Relaxed surfaces of Mn4RhAl (Amm2)

Miller indices refer to the conventional cell with roughly a = 3.8 Å, b = 3.8 Å, c = 11.7 Å. A slab's termination, or an adsorbate's site, needn't be the most stable one. Unless it was free, the lattice is the bulk crystal's, which may come from another functional.

A (001) slab (2 Al, 8 Mn and 2 Rh atoms, net moment 0.4 μB), relaxed in r2SCAN with the first 4 atoms held:
12
Lattice="3.6964 0 0 0 3.8686 0 0 0 24.2541" pbc="T T F"
Al 1.848 0 11.174
Mn 0 1.934 11.163
Rh 0 0 13.08
Mn 1.848 1.934 13.118
Mn 0 1.934 7.031
Rh 1.848 0 7.364
Mn 0 0 9.132
Mn 1.848 1.934 9.131
Mn 1.848 0 15.019
Mn 0 1.934 15.08
Al 0 0 16.997
Mn 1.848 1.934 17.075

A (113) slab (10 Al, 40 Mn and 10 Rh atoms), relaxed in r2SCAN with the first 12 atoms held:
60
Lattice="5.3506 0 0 2.3102 14.2828 0 0 0 23.2396" pbc="T T F"
Rh 1.52 0.997 11.61
Mn 4.196 1.028 11.631
Mn 2.797 3.353 11.593
Mn 5.472 3.405 11.629
Mn 1.399 5.801 11.64
Al 4.074 5.81 11.646
Rh 5.351 8.138 11.61
Mn 2.675 8.169 11.631
Mn 3.952 10.547 11.629
Mn 6.627 10.494 11.593
Mn 5.229 12.943 11.64
Al 2.554 12.952 11.646
Al 5.449 1.687 7.147
Mn 5.335 6.356 7.118
Al 3.929 8.828 7.147
Mn 3.815 13.497 7.118
Mn 2.741 1.676 7.17
Mn 4.013 3.97 7.158
Mn 2.634 6.353 7.173
Mn 6.571 8.818 7.17
Mn 2.493 11.112 7.158
Mn 6.465 13.495 7.173
Rh 1.299 3.999 7.326
Rh 5.13 11.141 7.326
Mn 0.149 0.177 9.408
Al 2.816 0.176 9.43
Mn 1.412 2.509 9.43
Rh 4.098 2.478 9.393
Mn 2.682 4.899 9.391
Mn 5.344 4.864 9.39
Al 1.296 7.318 9.43
Mn 3.979 7.319 9.408
Rh 2.578 9.62 9.393
Mn 5.243 9.65 9.43
Mn 3.824 12.005 9.39
Mn 6.513 12.041 9.391
Mn 5.578 1.846 13.828
Mn 4.184 4.299 13.834
Rh 2.764 6.634 13.833
Mn 5.438 6.686 13.839
Mn 4.057 8.988 13.828
Mn 2.664 11.44 13.834
Mn 3.917 13.827 13.839
Rh 6.595 13.775 13.833
Mn 2.915 1.917 13.867
Al 1.504 4.299 13.85
Mn 6.745 9.059 13.867
Al 5.334 11.44 13.85
Rh 5.531 5.144 15.901
Rh 4.011 12.286 15.901
Mn 2.993 0.367 16.029
Mn 1.472 7.508 16.029
Mn 0.323 0.432 16.133
Mn 2.909 5.15 16.061
Mn 4.153 7.574 16.133
Mn 6.739 12.291 16.061
Mn 1.636 2.848 16.152
Al 4.357 2.827 16.165
Al 2.837 9.969 16.165
Mn 5.466 9.99 16.152

A (100) slab (6 Al, 24 Mn and 6 Rh atoms), relaxed in r2SCAN with the first 12 atoms held:
36
Lattice="3.6964 0 0 0 11.8202 0 0 0 24.0114" pbc="T T F"
Mn 1.848 0.046 11.039
Rh 0 1.987 11.039
Al 1.848 3.893 11.039
Mn 0 5.956 11.039
Rh 1.848 7.897 11.039
Al 0 9.803 11.039
Mn 1.848 1.949 12.973
Mn 0 3.904 12.973
Mn 1.848 5.893 12.973
Mn 0 7.859 12.973
Mn 1.848 9.814 12.973
Mn 0 11.803 12.973
Mn 1.848 0.018 7.11
Al 1.848 3.735 7.068
Mn 0 5.929 7.11
Al 0 9.645 7.068
Rh 0 1.994 7.309
Rh 1.848 7.904 7.309
Mn 1.848 1.96 9.13
Mn 0 3.895 9.108
Mn 1.848 5.886 9.056
Mn 0 7.87 9.13
Mn 1.848 9.805 9.108
Mn 0 11.796 9.056
Mn 1.848 0.052 14.948
Rh 0 1.984 14.889
Al 1.848 3.905 14.863
Mn 0 5.962 14.948
Rh 1.848 7.894 14.889
Al 0 9.815 14.863
Mn 1.848 2.035 16.809
Mn 0 3.834 16.781
Mn 1.848 5.863 16.796
Mn 0 7.945 16.809
Mn 1.848 9.745 16.781
Mn 0 11.773 16.796

A (102) slab (8 Al, 32 Mn and 8 Rh atoms), relaxed in r2SCAN with the first 20 atoms held:
48
Lattice="3.6964 0 0 0 14.1273 0 0 0 26.7107" pbc="T T F"
Al 1.848 5.376 10.961
Al 0 12.439 10.961
Mn 0 1.045 11.484
Mn 1.848 8.108 11.484
Rh 0 3.781 12.004
Rh 1.848 10.845 12.004
Mn 0 6.444 12.573
Mn 1.848 13.508 12.573
Mn 1.848 2.157 13.067
Mn 0 9.221 13.067
Mn 1.848 4.809 13.644
Mn 0 11.872 13.644
Al 0 0.431 14.197
Al 1.848 7.494 14.197
Mn 0 3.164 14.72
Mn 1.848 10.227 14.72
Rh 0 5.9 15.241
Rh 1.848 12.963 15.241
Mn 1.848 1.5 15.81
Mn 0 8.563 15.81
Mn 1.848 0.724 7.175
Mn 0 7.788 7.175
Al 1.848 3.305 7.819
Al 0 10.368 7.819
Mn 1.848 6.008 8.259
Mn 0 13.072 8.259
Rh 0 1.721 8.652
Rh 1.848 8.785 8.652
Mn 0 4.34 9.357
Mn 1.848 11.404 9.357
Mn 1.848 0.042 9.805
Mn 0 7.106 9.805
Mn 1.848 2.682 10.426
Mn 0 9.746 10.426
Mn 1.848 4.277 16.334
Mn 0 11.341 16.334
Mn 1.848 6.914 16.853
Mn 0 13.978 16.853
Al 0 2.51 17.534
Al 1.848 9.574 17.534
Mn 0 5.225 18.033
Mn 1.848 12.289 18.033
Rh 1.848 0.915 18.374
Rh 0 7.979 18.374
Mn 1.848 3.478 19.167
Mn 0 10.542 19.167
Mn 1.848 6.51 19.51
Mn 0 13.573 19.51

A (111) slab (8 Al, 32 Mn and 8 Rh atoms), relaxed in r2SCAN with the first 18 atoms held:
48
Lattice="5.3506 0 0 2.5536 12.1186 0 0 0 23.9056" pbc="T T F"
Mn 1.399 3.569 9.785
Mn 2.675 9.628 9.785
Al 2.797 1.378 10.66
Mn 5.472 1.367 10.657
Al 4.074 7.438 10.66
Mn 6.749 7.427 10.657
Mn 2.797 5.13 11.508
Mn 5.472 5.192 11.522
Mn 4.074 11.189 11.508
Mn 6.749 11.251 11.522
Rh 1.52 2.943 12.383
Mn 4.196 2.98 12.392
Rh 2.797 9.002 12.383
Mn 5.472 9.039 12.392
Al 0.243 0.789 13.267
Mn 2.919 0.778 13.264
Al 1.52 6.848 13.267
Mn 4.196 6.837 13.264
Mn 4.03 4.146 7.174
Mn 5.307 10.206 7.174
Rh 1.364 4.067 7.378
Rh 2.641 10.126 7.378
Mn 2.724 1.929 7.961
Al 5.439 1.945 7.995
Mn 4.001 7.988 7.961
Al 6.716 8.004 7.995
Mn 2.664 5.785 8.897
Mn 5.347 5.772 8.862
Mn 3.94 11.845 8.897
Mn 6.624 11.831 8.862
Rh 4.09 3.523 9.769
Rh 5.367 9.582 9.769
Mn 2.903 4.631 14.12
Mn 5.589 4.555 14.126
Mn 6.866 10.615 14.126
Mn 4.179 10.69 14.12
Mn 1.606 2.349 14.993
Rh 4.272 2.36 14.981
Mn 2.883 8.409 14.993
Rh 5.549 8.419 14.981
Mn 0.314 0.286 15.995
Al 3.054 0.289 15.974
Mn 1.591 6.345 15.995
Al 4.331 6.349 15.974
Mn 2.857 3.998 16.569
Mn 4.134 10.057 16.569
Mn 5.495 3.985 16.663
Mn 6.772 10.044 16.663

A (115) slab (14 Al, 56 Mn and 14 Rh atoms), relaxed in r2SCAN with the first 30 atoms held:
84
Lattice="5.3506 0 0 2.0668 17.8404 0 0 0 26.1926" pbc="T T F"
Mn 3.952 3.625 10.74
Mn 4.986 12.546 10.74
Mn 2.554 5.887 11.279
Mn 5.229 5.929 11.327
Mn 3.587 14.807 11.279
Mn 6.262 14.849 11.327
Mn 1.155 8.248 11.931
Al 3.83 8.255 11.94
Mn 2.189 17.168 11.931
Al 4.864 17.175 11.94
Mn 1.399 1.624 12.511
Rh 4.074 1.599 12.482
Mn 2.432 10.544 12.511
Rh 5.107 10.519 12.482
Mn 2.675 3.927 13.098
Mn 5.351 3.885 13.05
Mn 3.709 12.847 13.098
Mn 6.384 12.805 13.05
Mn 3.952 6.246 13.702
Al 1.277 6.253 13.71
Al 2.31 15.173 13.71
Mn 4.986 15.166 13.702
Rh 2.554 8.517 14.253
Mn 5.229 8.542 14.281
Rh 3.587 17.437 14.253
Mn 6.262 17.462 14.281
Mn 2.797 1.883 14.821
Mn 3.83 10.803 14.821
Mn 5.472 1.925 14.868
Mn 6.506 10.846 14.868
Mn 3.742 7.412 7.196
Mn 4.775 16.332 7.196
Rh 1.053 7.775 7.391
Rh 2.086 16.695 7.391
Mn 4.007 0.988 7.695
Mn 5.04 9.909 7.695
Mn 1.351 0.987 7.77
Mn 2.385 9.907 7.77
Al 2.641 3.39 8.329
Mn 5.285 3.377 8.343
Al 3.674 12.31 8.329
Mn 6.319 12.297 8.343
Mn 1.203 5.619 8.835
Mn 2.237 14.539 8.835
Rh 3.857 5.57 9.004
Rh 4.89 14.49 9.004
Mn 5.108 7.905 9.545
Mn 6.142 16.825 9.545
Mn 2.447 7.931 9.568
Mn 3.48 16.851 9.568
Mn 2.695 1.363 10.155
Al 5.361 1.368 10.181
Mn 3.729 10.284 10.155
Al 6.395 10.288 10.181
Rh 1.29 3.605 10.686
Rh 2.323 12.526 10.686
Mn 1.391 4.251 15.443
Mn 2.424 13.171 15.443
Al 4.065 4.237 15.484
Al 5.098 13.157 15.484
Rh 5.35 6.51 16.036
Rh 6.384 15.43 16.036
Mn 2.671 6.56 16.051
Mn 3.705 15.481 16.051
Mn 1.287 8.806 16.599
Mn 3.963 8.872 16.645
Mn 2.32 17.726 16.599
Mn 4.997 17.793 16.645
Al 1.537 2.265 17.25
Mn 4.168 2.256 17.344
Al 2.57 11.186 17.25
Mn 5.202 11.176 17.344
Rh 2.71 4.546 17.667
Rh 3.743 13.466 17.667
Mn 5.428 4.516 17.857
Mn 6.461 13.437 17.857
Mn 4.048 6.793 18.36
Mn 5.082 15.713 18.36
Mn 1.403 6.811 18.495
Mn 2.436 15.731 18.495
Al 4.38 0.14 18.996
Al 5.414 9.061 18.996
Mn 1.714 0.238 19.054
Mn 2.748 9.158 19.054

A (010) slab (6 Al, 24 Mn and 6 Rh atoms), relaxed in r2SCAN:
36
Lattice="3.8686 0 0 0 11.8202 0 0 0 23.581" pbc="T T F"
Mn 1.934 8.116 7.049
Mn 1.934 11.667 7.04
Al 0 1.905 7.231
Mn 1.934 3.859 7.217
Mn 0 5.943 7.198
Rh 0 9.873 7.373
Rh 0 3.886 8.931
Mn 1.934 5.992 8.92
Mn 1.934 1.933 9.03
Al 0 7.973 9.028
Mn 1.934 9.89 9.113
Mn 0 11.783 9.079
Mn 1.934 3.98 10.794
Mn 0 5.869 10.786
Mn 1.934 0.018 10.935
Al 0 2.019 10.865
Mn 1.934 7.922 10.87
Rh 0 9.841 10.935
Rh 0 3.931 12.646
Mn 1.934 5.928 12.646
Mn 1.934 2.012 12.711
Al 0 7.929 12.716
Mn 1.934 9.89 12.787
Mn 0 11.779 12.795
Mn 1.934 3.98 14.467
Mn 0 5.873 14.502
Al 0 2.063 14.553
Mn 1.934 7.843 14.551
Mn 1.934 0.082 14.661
Rh 0 9.796 14.65
Rh 0 3.963 16.208
Mn 0 0.033 16.382
Al 0 7.815 16.35
Mn 1.934 9.769 16.364
Mn 1.934 2.205 16.532
Mn 1.934 5.756 16.541
